Relaxed structures: Hg0.625Zn0.375S0.4375Se0.5625/CdS on InP(001)

Each layer is strained to the substrate's lattice, and an alloy is one quasirandom cell.

Bulk Hg0.625Zn0.375S0.4375Se0.5625, strained in its (001) plane (10 Hg, 7 S, 9 Se and 6 Zn atoms), relaxed in r2SCAN+rVV10:
32
Lattice="8.3226 0 0 0 8.3226 0 0 0 11.5881" pbc="T T T"
Hg 4.169 4.05 0.518
Zn 4.079 0.006 0.59
Hg 0.075 4.104 0.609
Hg 0.053 0.017 0.742
S 2.252 0.005 2.038
Se 6.07 -0.001 2.029
S 2.138 4.192 2.116
Se 6.243 4.206 2.163
Hg 2.184 2.093 3.527
Hg 2.176 6.271 3.601
Hg 6.176 2.054 3.687
Hg 6.137 6.327 3.788
Se 0.06 1.936 5.119
Se 0.05 6.359 5.222
Se 4.122 2.102 5.322
S 4.103 6.265 5.365
Zn 0.092 0.035 6.633
Hg 8.3 4.097 6.647
Zn 4.138 4.243 6.579
Zn 4.079 8.29 6.583
S 2.103 0.111 7.886
Se 6.229 0.107 7.85
Se 2.222 4.056 8.066
Se 6.069 4.073 8.071
Zn 2.177 1.955 9.341
Zn 6.102 2.003 9.399
Hg 2.103 6.358 9.384
Hg 6.216 6.346 9.471
Se 0.003 2.027 10.569
S 4.122 1.882 10.718
S 0.027 6.258 10.832
S 4.127 6.366 10.942

A superlattice of the two layers (24 Cd, 17 Hg, 34 S, 14 Se and 7 Zn atoms), relaxed in r2SCAN:
96
Lattice="8.3226 0 0 0 8.3226 0 0 0 34.8832" pbc="T T T"
Hg 4.175 4.155 0.63
Zn 4.082 8.295 0.61
Hg 0.046 4.175 0.688
Hg 0.063 8.281 0.764
Se 6.078 8.278 2.044
S 2.253 8.286 2.057
S 2.119 4.214 2.167
Se 6.248 4.235 2.247
Hg 2.181 2.075 3.505
Hg 6.165 2.026 3.669
Hg 2.158 6.277 3.664
Hg 6.142 6.357 3.867
Se 0.054 1.911 5.097
Se 4.114 2.084 5.304
Se 0.049 6.343 5.27
S 4.096 6.254 5.389
Zn 0.09 0.037 6.636
Hg 8.292 4.047 6.637
Zn 4.135 4.214 6.568
Zn 4.075 8.286 6.583
Se 6.222 0.1 7.826
S 2.101 0.106 7.863
Se 2.216 4.051 8.043
Se 6.064 4.071 8.051
Zn 2.178 1.949 9.298
Zn 6.097 1.999 9.354
Hg 2.103 6.354 9.355
Hg 6.201 6.345 9.451
Se -0.001 2.007 10.497
S 4.118 1.872 10.66
S 0.021 6.256 10.784
S 4.118 6.372 10.916
Hg 4.144 4.035 12.038
Zn 4.081 0.023 12.135
Hg 0.073 4.079 12.105
Hg 0.046 0.015 12.272
S 2.237 0.033 13.567
Se 6.078 0.042 13.568
S 2.12 4.163 13.618
Se 6.24 4.186 13.632
Hg 2.139 2.1 15.081
Hg 2.176 6.267 15.057
Hg 6.234 2.099 15.23
Hg 6.143 6.306 15.233
Se 0.063 2.063 16.729
Se 0.045 6.264 16.659
Se 4.135 2.086 16.808
S 4.11 6.25 16.751
Cd 0.022 4.186 18.266
Cd 4.153 4.246 18.291
Cd 0.026 8.298 18.312
Cd 4.149 8.252 18.292
S 2.082 4.188 19.747
S 6.254 4.185 19.709
S 6.244 8.308 19.718
S 2.093 8.308 19.764
Cd 6.239 2.088 21.143
Cd 2.094 2.092 21.172
Cd 2.082 6.242 21.225
Cd 6.253 6.244 21.189
S 4.175 2.082 22.615
S 8.32 2.083 22.598
S 4.177 6.249 22.639
S 8.319 6.25 22.645
Cd 0.005 0.021 24.071
Cd 4.167 0.011 24.079
Cd 0.003 4.151 24.06
Cd 4.167 4.159 24.067
S 2.082 0.007 25.521
S 6.251 0.007 25.519
S 2.082 4.162 25.502
S 6.249 4.162 25.503
Cd 6.256 6.239 26.95
Cd 2.076 2.092 26.963
Cd 6.256 2.091 26.955
Cd 2.076 6.237 26.958
S 0.001 2.108 28.411
S 4.17 2.094 28.382
S 0.001 6.22 28.412
S 4.169 6.234 28.384
Cd 4.174 0.005 29.807
Cd 8.316 0.004 29.816
Cd 4.18 4.162 29.837
Cd 8.309 4.163 29.902
S 2.088 0.014 31.231
S 6.241 0.012 31.262
S 2.107 4.153 31.294
S 6.218 4.155 31.341
Cd 2.091 2.061 32.717
Cd 2.104 6.268 32.679
Cd 6.213 6.278 32.736
Cd 6.222 2.052 32.767
S 0.018 6.247 34.089
S 4.136 1.939 34.221
S 0.014 2.064 34.152
S 4.136 6.37 34.184
